Relaxed crystal structures

Cu2BeGeTe4 (I-4), relaxed in HSEsol:
{"group": "I-4", "cell": {"a": 5.884, "c": 11.508}, "sites": [["Cu", "2a", 0, 0, 0], ["Cu", "2c", 0, 0.5, 0.25], ["Be", "2b", 0, 0, 0.5], ["Ge", "2d", 0, 0.5, 0.75], ["Te", "8g", 0.2383, 0.2443, 0.3819]]}

SrCu16Be7Ge8Te32 (P-4), relaxed in HSEsol:
{"group": "P-4", "cell": {"a": 11.887, "c": 11.691}, "sites": [["Sr", "1a", 0, 0, 0], ["Be", "1c", 0.5, 0.5, 0], ["Be", "2g", 0, 0.5, -0.0006], ["Be", "4h", 0.253, 0.2508, 0.4979], ["Cu", "1b", 0, 0, 0.5], ["Cu", "1d", 0.5, 0.5, 0.5], ["Cu", "2g", 0, 0.5, 0.507], ["Cu", "4h", 0.2581, 0.2552, 0.0075], ["Cu", "4h", -0.0045, 0.2552, 0.7394], ["Cu", "4h", 0.4998, 0.2496, 0.7503], ["Ge", "4h", -0.0038, 0.2601, 0.2593], ["Ge", "4h", 0.5015, 0.2514, 0.2497], ["Te", "4h", 0.1483, 0.1492, 0.8523], ["Te", "4h", 0.6201, 0.1192, 0.8807], ["Te", "4h", 0.119, 0.6197, 0.878], ["Te", "4h", 0.6171, 0.6193, 0.8824], ["Te", "4h", 0.3709, 0.3721, 0.379], ["Te", "4h", 0.8688, 0.3796, 0.3902], ["Te", "4h", 0.3718, 0.8673, 0.385], ["Te", "4h", 0.8721, 0.8675, 0.3829]]}

PbCu16Be7Ge8Te32 (P-4), relaxed in HSEsol:
{"group": "P-4", "cell": {"a": 11.885, "c": 11.671}, "sites": [["Pb", "1a", 0, 0, 0], ["Be", "1c", 0.5, 0.5, 0], ["Be", "2g", 0, 0.5, -0.0005], ["Be", "4h", 0.2527, 0.2508, 0.4984], ["Cu", "1b", 0, 0, 0.5], ["Cu", "1d", 0.5, 0.5, 0.5], ["Cu", "2g", 0, 0.5, 0.5072], ["Cu", "4h", 0.2578, 0.2551, 0.0059], ["Cu", "4h", -0.0049, 0.2556, 0.74], ["Cu", "4h", 0.5004, 0.249, 0.7499], ["Ge", "4h", -0.0033, 0.2591, 0.2584], ["Ge", "4h", 0.501, 0.2517, 0.2496], ["Te", "4h", 0.1451, 0.147, 0.8543], ["Te", "4h", 0.6204, 0.1193, 0.8811], ["Te", "4h", 0.1194, 0.6199, 0.8786], ["Te", "4h", 0.6168, 0.6196, 0.8815], ["Te", "4h", 0.3706, 0.372, 0.3797], ["Te", "4h", 0.869, 0.3788, 0.3894], ["Te", "4h", 0.3717, 0.867, 0.3839], ["Te", "4h", 0.8719, 0.8676, 0.383]]}

PbCu16Be7Ge8Te32 (P-4), relaxed in PBEsol:
{"group": "P-4", "cell": {"a": 11.838, "c": 11.704}, "sites": [["Pb", "1a", 0, 0, 0], ["Be", "1c", 0.5, 0.5, 0], ["Be", "2g", 0, 0.5, -0.0006], ["Be", "4h", 0.2516, 0.2501, 0.4986], ["Cu", "1b", 0, 0, 0.5], ["Cu", "1d", 0.5, 0.5, 0.5], ["Cu", "2g", 0, 0.5, 0.5016], ["Cu", "4h", 0.2587, 0.2568, 0.0062], ["Cu", "4h", -0.0044, 0.2577, 0.7407], ["Cu", "4h", 0.5006, 0.2492, 0.7496], ["Ge", "4h", -0.0017, 0.256, 0.2562], ["Ge", "4h", 0.501, 0.2518, 0.2504], ["Te", "4h", 0.1422, 0.1534, 0.8578], ["Te", "4h", 0.6172, 0.1244, 0.8827], ["Te", "4h", 0.1177, 0.6237, 0.8807], ["Te", "4h", 0.6134, 0.6235, 0.8823], ["Te", "4h", 0.3679, 0.3761, 0.3822], ["Te", "4h", 0.8667, 0.3795, 0.3872], ["Te", "4h", 0.3702, 0.8724, 0.3871], ["Te", "4h", 0.868, 0.8743, 0.3842]]}

PbCu16Be7Ge8Te32 (P1), relaxed in HSEsol:
{"group": "P1", "cell": {"a": 11.85, "b": 11.88, "c": 11.628, "alpha": 89.8, "beta": 89.74, "gamma": 90.2}, "sites": [["Pb", "1a", 0.9038, 0.9185, 0.0796], ["Be", "1a", 0.4974, 0.0003, -0.0013], ["Be", "1a", 0.0012, 0.5008, -0.0011], ["Be", "1a", 0.4942, 0.4951, 0.0003], ["Be", "1a", 0.2515, 0.2501, 0.5017], ["Be", "1a", 0.7501, 0.2524, 0.5013], ["Be", "1a", 0.2534, 0.747, 0.5034], ["Be", "1a", 0.7472, 0.7515, 0.4962], ["Cu", "1a", -0.0003, 0.0009, 0.4995], ["Cu", "1a", 0.4926, 0.0008, 0.4969], ["Cu", "1a", 0.0021, 0.4936, 0.5111], ["Cu", "1a", 0.5009, 0.4977, 0.5003], ["Cu", "1a", 0.2389, 0.2427, -0.0056], ["Cu", "1a", 0.7402, 0.2638, -0.0108], ["Cu", "1a", 0.2543, 0.7455, -0.0056], ["Cu", "1a", 0.7388, 0.7442, 0.9964], ["Cu", "1a", 0.004, 0.2399, 0.7574], ["Cu", "1a", 0.011, 0.7388, 0.7316], ["Cu", "1a", 0.4986, 0.2488, 0.752], ["Cu", "1a", 0.5001, 0.7502, 0.7494], ["Cu", "1a", 0.2544, 0.0054, 0.2552], ["Cu", "1a", 0.7455, 0.0068, 0.2562], ["Cu", "1a", 0.2517, 0.4985, 0.2509], ["Cu", "1a", 0.7511, 0.5019, 0.2498], ["Ge", "1a", 0.0021, 0.2628, 0.2576], ["Ge", "1a", 0.0127, 0.7377, 0.2621], ["Ge", "1a", 0.4996, 0.25, 0.2491], ["Ge", "1a", 0.4982, 0.7475, 0.2498], ["Ge", "1a", 0.2473, 0.0051, 0.7528], ["Ge", "1a", 0.7414, -0.0009, 0.7384], ["Ge", "1a", 0.2514, 0.4962, 0.7506], ["Ge", "1a", 0.7494, 0.5002, 0.7491], ["Te", "1a", 0.1111, 0.104, 0.8889], ["Te", "1a", 0.621, 0.1188, 0.881], ["Te", "1a", 0.1211, 0.6205, 0.8775], ["Te", "1a", 0.6133, 0.6144, 0.8803], ["Te", "1a", 0.3709, 0.3704, 0.381], ["Te", "1a", 0.8697, 0.379, 0.3875], ["Te", "1a", 0.3689, 0.8677, 0.3809], ["Te", "1a", 0.8744, 0.8688, 0.3793], ["Te", "1a", 0.8603, 0.8523, 0.8413], ["Te", "1a", 0.3802, 0.8806, 0.8787], ["Te", "1a", 0.8826, 0.3811, 0.8773], ["Te", "1a", 0.3756, 0.3736, 0.8838], ["Te", "1a", 0.1295, 0.1328, 0.3822], ["Te", "1a", 0.6257, 0.1321, 0.3864], ["Te", "1a", 0.136, 0.6171, 0.3944], ["Te", "1a", 0.6297, 0.6286, 0.3799], ["Te", "1a", 0.1404, 0.865, 0.1352], ["Te", "1a", 0.6179, 0.8816, 0.12], ["Te", "1a", 0.1236, 0.3831, 0.1176], ["Te", "1a", 0.6183, 0.3848, 0.1196], ["Te", "1a", 0.3713, 0.1306, 0.6188], ["Te", "1a", 0.8704, 0.1308, 0.6172], ["Te", "1a", 0.3735, 0.6272, 0.6205], ["Te", "1a", 0.8669, 0.628, 0.6117], ["Te", "1a", 0.8622, 0.1551, 0.1333], ["Te", "1a", 0.378, 0.1219, 0.1166], ["Te", "1a", 0.8833, 0.6225, 0.1193], ["Te", "1a", 0.3783, 0.6184, 0.118], ["Te", "1a", 0.13, 0.3637, 0.6248], ["Te", "1a", 0.6284, 0.369, 0.6209], ["Te", "1a", 0.1345, 0.873, 0.6145], ["Te", "1a", 0.6207, 0.8701, 0.6089]]}

CaCu16Be7Ge8Te32 (P-4), relaxed in HSEsol:
{"group": "P-4", "cell": {"a": 11.831, "c": 11.664}, "sites": [["Ca", "1a", 0, 0, 0], ["Be", "1c", 0.5, 0.5, 0], ["Be", "2g", 0, 0.5, -0.0003], ["Be", "4h", 0.2518, 0.2508, 0.4984], ["Cu", "1b", 0, 0, 0.5], ["Cu", "1d", 0.5, 0.5, 0.5], ["Cu", "2g", 0, 0.5, 0.5046], ["Cu", "4h", 0.2569, 0.2556, 0.0055], ["Cu", "4h", -0.0032, 0.2548, 0.7417], ["Cu", "4h", 0.4995, 0.2499, 0.7504], ["Ge", "4h", -0.0032, 0.2585, 0.2578], ["Ge", "4h", 0.501, 0.2508, 0.2498], ["Te", "4h", 0.1422, 0.144, 0.8591], ["Te", "4h", 0.619, 0.1211, 0.8807], ["Te", "4h", 0.1188, 0.6217, 0.8794], ["Te", "4h", 0.6168, 0.6202, 0.8822], ["Te", "4h", 0.3702, 0.373, 0.3801], ["Te", "4h", 0.8674, 0.3787, 0.3885], ["Te", "4h", 0.3709, 0.8695, 0.3848], ["Te", "4h", 0.871, 0.8696, 0.3826]]}

TlCu15ZnBe7Ge8Te32 (P1), relaxed in HSEsol:
{"group": "P1", "cell": {"a": 11.853, "b": 11.909, "c": 11.644, "alpha": 89.74, "beta": 89.67, "gamma": 90.07}, "sites": [["Tl", "1a", 0.8986, 0.9127, 0.0851], ["Be", "1a", 0.5, -0.0021, 0.9977], ["Be", "1a", -0.0001, 0.5014, 0.9978], ["Be", "1a", 0.4962, 0.4971, 0.0025], ["Be", "1a", 0.2503, 0.2497, 0.5018], ["Be", "1a", 0.7498, 0.2526, 0.5009], ["Be", "1a", 0.2527, 0.7477, 0.504], ["Be", "1a", 0.7452, 0.7513, 0.4958], ["Cu", "1a", -0.0014, 0.0014, 0.4992], ["Cu", "1a", 0.4949, 0.0026, 0.494], ["Cu", "1a", 0.0023, 0.4955, 0.512], ["Cu", "1a", 0.5014, 0.4993, 0.5009], ["Zn", "1a", 0.2398, 0.2428, 0.9945], ["Cu", "1a", 0.7415, 0.26, 0.9931], ["Cu", "1a", 0.2521, 0.7443, 0.995], ["Cu", "1a", 0.7426, 0.7445, 0.9958], ["Cu", "1a", 0.001, 0.2409, 0.7565], ["Cu", "1a", 0.0079, 0.7395, 0.7304], ["Cu", "1a", 0.5014, 0.2452, 0.7506], ["Cu", "1a", 0.5005, 0.7497, 0.7501], ["Cu", "1a", 0.2497, 0.0019, 0.2571], ["Cu", "1a", 0.7521, 0.0043, 0.2533], ["Cu", "1a", 0.2545, 0.5009, 0.2545], ["Cu", "1a", 0.7506, 0.5011, 0.2507], ["Ge", "1a", -0.0011, 0.2626, 0.2589], ["Ge", "1a", 0.0117, 0.7381, 0.2612], ["Ge", "1a", 0.5008, 0.2526, 0.2513], ["Ge", "1a", 0.4959, 0.7485, 0.2488], ["Ge", "1a", 0.2509, 0.0031, 0.7503], ["Ge", "1a", 0.7422, 0.9955, 0.7378], ["Ge", "1a", 0.248, 0.4976, 0.7487], ["Ge", "1a", 0.7495, 0.4995, 0.7492], ["Te", "1a", 0.1101, 0.1027, 0.8856], ["Te", "1a", 0.6226, 0.117, 0.881], ["Te", "1a", 0.119, 0.6212, 0.8764], ["Te", "1a", 0.6147, 0.615, 0.8809], ["Te", "1a", 0.3708, 0.371, 0.3834], ["Te", "1a", 0.8698, 0.3808, 0.39], ["Te", "1a", 0.3685, 0.8679, 0.3831], ["Te", "1a", 0.874, 0.8676, 0.3816], ["Te", "1a", 0.8645, 0.8562, 0.8432], ["Te", "1a", 0.38, 0.8794, 0.8804], ["Te", "1a", 0.8808, 0.3799, 0.8795], ["Te", "1a", 0.3801, 0.3766, 0.8794], ["Te", "1a", 0.1286, 0.1337, 0.3825], ["Te", "1a", 0.6292, 0.1314, 0.3821], ["Te", "1a", 0.1359, 0.6184, 0.395], ["Te", "1a", 0.6281, 0.6291, 0.3785], ["Te", "1a", 0.1383, 0.864, 0.1344], ["Te", "1a", 0.6183, 0.88, 0.1204], ["Te", "1a", 0.1235, 0.3882, 0.1224], ["Te", "1a", 0.619, 0.3841, 0.1194], ["Te", "1a", 0.3726, 0.1307, 0.6173], ["Te", "1a", 0.8687, 0.1305, 0.617], ["Te", "1a", 0.373, 0.6276, 0.6215], ["Te", "1a", 0.8649, 0.6281, 0.6113], ["Te", "1a", 0.8718, 0.1526, 0.1285], ["Te", "1a", 0.3805, 0.1177, 0.1221], ["Te", "1a", 0.8826, 0.6197, 0.1203], ["Te", "1a", 0.3772, 0.6177, 0.1178], ["Te", "1a", 0.1283, 0.3632, 0.6248], ["Te", "1a", 0.628, 0.3689, 0.6209], ["Te", "1a", 0.1334, 0.8738, 0.615], ["Te", "1a", 0.6186, 0.8701, 0.6082]]}

RbCu15ZnBe7Ge8Te32 (P1), relaxed in HSEsol:
{"group": "P1", "cell": {"a": 11.882, "b": 11.914, "c": 11.678, "alpha": 89.9, "beta": 89.53, "gamma": 90.2}, "sites": [["Rb", "1a", 0.9775, 0.9109, 0.022], ["Be", "1a", 0.5001, -0.001, 0.9985], ["Be", "1a", -0.0026, 0.5005, 0.9983], ["Be", "1a", 0.5005, 0.4926, 0.0027], ["Be", "1a", 0.2512, 0.2507, 0.5004], ["Be", "1a", 0.7494, 0.2514, 0.5012], ["Be", "1a", 0.2505, 0.7456, 0.5041], ["Be", "1a", 0.7464, 0.7518, 0.4964], ["Cu", "1a", -0.0032, -0.0013, 0.5012], ["Cu", "1a", 0.4989, 0.0076, 0.4928], ["Cu", "1a", 0.0015, 0.4868, 0.5104], ["Cu", "1a", 0.5016, 0.499, 0.5008], ["Zn", "1a", 0.243, 0.2451, 0.9984], ["Cu", "1a", 0.7461, 0.2555, 0.9977], ["Cu", "1a", 0.2552, 0.7406, 0.9909], ["Cu", "1a", 0.7371, 0.7414, 1.0063], ["Cu", "1a", -0.0026, 0.2459, 0.752], ["Cu", "1a", 0.0048, 0.742, 0.7352], ["Cu", "1a", 0.5005, 0.2466, 0.7505], ["Cu", "1a", 0.5009, 0.7513, 0.7467], ["Cu", "1a", 0.2559, 0.0087, 0.2681], ["Cu", "1a", 0.7535, 0.0039, 0.2496], ["Cu", "1a", 0.2524, 0.5011, 0.2539], ["Cu", "1a", 0.7513, 0.5008, 0.2511], ["Ge", "1a", -0.0063, 0.2535, 0.2561], ["Ge", "1a", 0.0082, 0.7367, 0.2638], ["Ge", "1a", 0.5032, 0.2536, 0.2509], ["Ge", "1a", 0.5005, 0.7486, 0.2498], ["Ge", "1a", 0.2549, 0.0034, 0.7464], ["Ge", "1a", 0.7374, 0.998, 0.7397], ["Ge", "1a", 0.2482, 0.4986, 0.7497], ["Ge", "1a", 0.7483, 0.5, 0.7494], ["Te", "1a", 0.1175, 0.1136, 0.8749], ["Te", "1a", 0.6193, 0.1216, 0.8833], ["Te", "1a", 0.1172, 0.6207, 0.8779], ["Te", "1a", 0.6113, 0.6139, 0.8811], ["Te", "1a", 0.371, 0.3719, 0.3817], ["Te", "1a", 0.869, 0.3761, 0.3867], ["Te", "1a", 0.3759, 0.8667, 0.3901], ["Te", "1a", 0.8719, 0.8692, 0.3796], ["Te", "1a", 0.8233, 0.8222, 0.821], ["Te", "1a", 0.3807, 0.88, 0.8788], ["Te", "1a", 0.8792, 0.3799, 0.8791], ["Te", "1a", 0.38, 0.3769, 0.88], ["Te", "1a", 0.126, 0.1336, 0.3855], ["Te", "1a", 0.631, 0.1317, 0.3802], ["Te", "1a", 0.1303, 0.6149, 0.3976], ["Te", "1a", 0.6301, 0.6283, 0.3793], ["Te", "1a", 0.1805, 0.8303, 0.1746], ["Te", "1a", 0.6212, 0.8826, 0.1206], ["Te", "1a", 0.118, 0.3843, 0.1237], ["Te", "1a", 0.6232, 0.3828, 0.1193], ["Te", "1a", 0.3744, 0.1325, 0.6143], ["Te", "1a", 0.8681, 0.1302, 0.6181], ["Te", "1a", 0.3725, 0.6281, 0.621], ["Te", "1a", 0.8674, 0.6216, 0.6078], ["Te", "1a", 0.8724, 0.1384, 0.1253], ["Te", "1a", 0.3805, 0.1177, 0.1247], ["Te", "1a", 0.8807, 0.6206, 0.1196], ["Te", "1a", 0.3837, 0.6148, 0.117], ["Te", "1a", 0.1306, 0.3629, 0.6246], ["Te", "1a", 0.6277, 0.3693, 0.6208], ["Te", "1a", 0.1323, 0.8729, 0.6172], ["Te", "1a", 0.6173, 0.8744, 0.6047]]}

Cu16Be7SnGe8Te32 (P-4), relaxed in HSEsol:
{"group": "P-4", "cell": {"a": 11.885, "c": 11.648}, "sites": [["Sn", "1a", 0, 0, 0], ["Be", "1c", 0.5, 0.5, 0], ["Be", "2g", 0, 0.5, -0.0003], ["Be", "4h", 0.252, 0.2509, 0.5], ["Cu", "1b", 0, 0, 0.5], ["Cu", "1d", 0.5, 0.5, 0.5], ["Cu", "2g", 0, 0.5, 0.5028], ["Cu", "4h", 0.2552, 0.2546, 0.0039], ["Cu", "4h", -0.0053, 0.2561, 0.7433], ["Cu", "4h", 0.5007, 0.2506, 0.7493], ["Ge", "4h", 0.0037, 0.2577, 0.2576], ["Ge", "4h", 0.5, 0.2515, 0.2499], ["Te", "4h", 0.1306, 0.1377, 0.8658], ["Te", "4h", 0.617, 0.1227, 0.8821], ["Te", "4h", 0.1189, 0.6209, 0.8811], ["Te", "4h", 0.6167, 0.6214, 0.8809], ["Te", "4h", 0.3691, 0.3724, 0.3815], ["Te", "4h", 0.8669, 0.3761, 0.3849], ["Te", "4h", 0.3695, 0.8698, 0.3821], ["Te", "4h", 0.8676, 0.8713, 0.3844]]}

PbCu16Be7Ge7SiTe32 (P1), relaxed in HSEsol:
{"group": "P1", "cell": {"a": 11.796, "b": 11.83, "c": 11.607, "alpha": 89.64, "beta": 89.68, "gamma": 90.27}, "sites": [["Pb", "1a", 0.9086, 0.9206, 0.0804], ["Be", "1a", 0.4975, 0.0003, 0.9994], ["Be", "1a", 0.0005, 0.4997, 1.0004], ["Be", "1a", 0.495, 0.4955, 0.0004], ["Be", "1a", 0.2503, 0.2499, 0.5012], ["Be", "1a", 0.7512, 0.252, 0.5012], ["Be", "1a", 0.2534, 0.7485, 0.5037], ["Be", "1a", 0.7486, 0.7509, 0.4969], ["Cu", "1a", 0.0003, 0.0012, 0.4995], ["Cu", "1a", 0.4944, 0.0011, 0.4997], ["Cu", "1a", 0.0027, 0.4932, 0.5095], ["Cu", "1a", 0.5015, 0.4983, 0.5008], ["Cu", "1a", 0.2391, 0.2432, 0.9971], ["Cu", "1a", 0.7405, 0.2629, 0.9909], ["Cu", "1a", 0.2564, 0.7442, 0.9939], ["Cu", "1a", 0.741, 0.7451, 0.9948], ["Cu", "1a", 0.0036, 0.2398, 0.7578], ["Cu", "1a", 0.0106, 0.7373, 0.7334], ["Cu", "1a", 0.4977, 0.2488, 0.7521], ["Cu", "1a", 0.5003, 0.7496, 0.7494], ["Cu", "1a", 0.2543, 0.0059, 0.2563], ["Cu", "1a", 0.7453, 0.0067, 0.2565], ["Cu", "1a", 0.2513, 0.4983, 0.2524], ["Cu", "1a", 0.7516, 0.5015, 0.2493], ["Si", "1a", 0.0007, 0.2622, 0.2581], ["Ge", "1a", 0.0135, 0.739, 0.2611], ["Ge", "1a", 0.4997, 0.25, 0.25], ["Ge", "1a", 0.498, 0.748, 0.2504], ["Ge", "1a", 0.2457, 0.0055, 0.7545], ["Ge", "1a", 0.742, 0.9997, 0.7401], ["Ge", "1a", 0.251, 0.4958, 0.7512], ["Ge", "1a", 0.7494, 0.4997, 0.7493], ["Te", "1a", 0.1096, 0.106, 0.8921], ["Te", "1a", 0.6201, 0.1211, 0.8817], ["Te", "1a", 0.1208, 0.6206, 0.8796], ["Te", "1a", 0.6132, 0.6162, 0.8805], ["Te", "1a", 0.3707, 0.3716, 0.3825], ["Te", "1a", 0.8717, 0.3772, 0.3846], ["Te", "1a", 0.3693, 0.8707, 0.3828], ["Te", "1a", 0.8738, 0.8709, 0.3801], ["Te", "1a", 0.8644, 0.8544, 0.8434], ["Te", "1a", 0.3815, 0.8794, 0.8785], ["Te", "1a", 0.8832, 0.3794, 0.878], ["Te", "1a", 0.376, 0.3725, 0.8852], ["Te", "1a", 0.127, 0.1343, 0.3791], ["Te", "1a", 0.627, 0.131, 0.3876], ["Te", "1a", 0.137, 0.6174, 0.3945], ["Te", "1a", 0.6308, 0.6274, 0.3803], ["Te", "1a", 0.145, 0.8655, 0.1334], ["Te", "1a", 0.6198, 0.8819, 0.1192], ["Te", "1a", 0.1214, 0.3806, 0.1222], ["Te", "1a", 0.6196, 0.3853, 0.1196], ["Te", "1a", 0.3712, 0.131, 0.619], ["Te", "1a", 0.8725, 0.1313, 0.6175], ["Te", "1a", 0.3743, 0.6277, 0.6202], ["Te", "1a", 0.8692, 0.627, 0.6116], ["Te", "1a", 0.8648, 0.1574, 0.1362], ["Te", "1a", 0.3771, 0.1217, 0.1173], ["Te", "1a", 0.8818, 0.6224, 0.1186], ["Te", "1a", 0.3779, 0.6165, 0.1184], ["Te", "1a", 0.1286, 0.3627, 0.6244], ["Te", "1a", 0.6275, 0.3678, 0.6203], ["Te", "1a", 0.1325, 0.8724, 0.6154], ["Te", "1a", 0.6218, 0.8687, 0.6105]]}
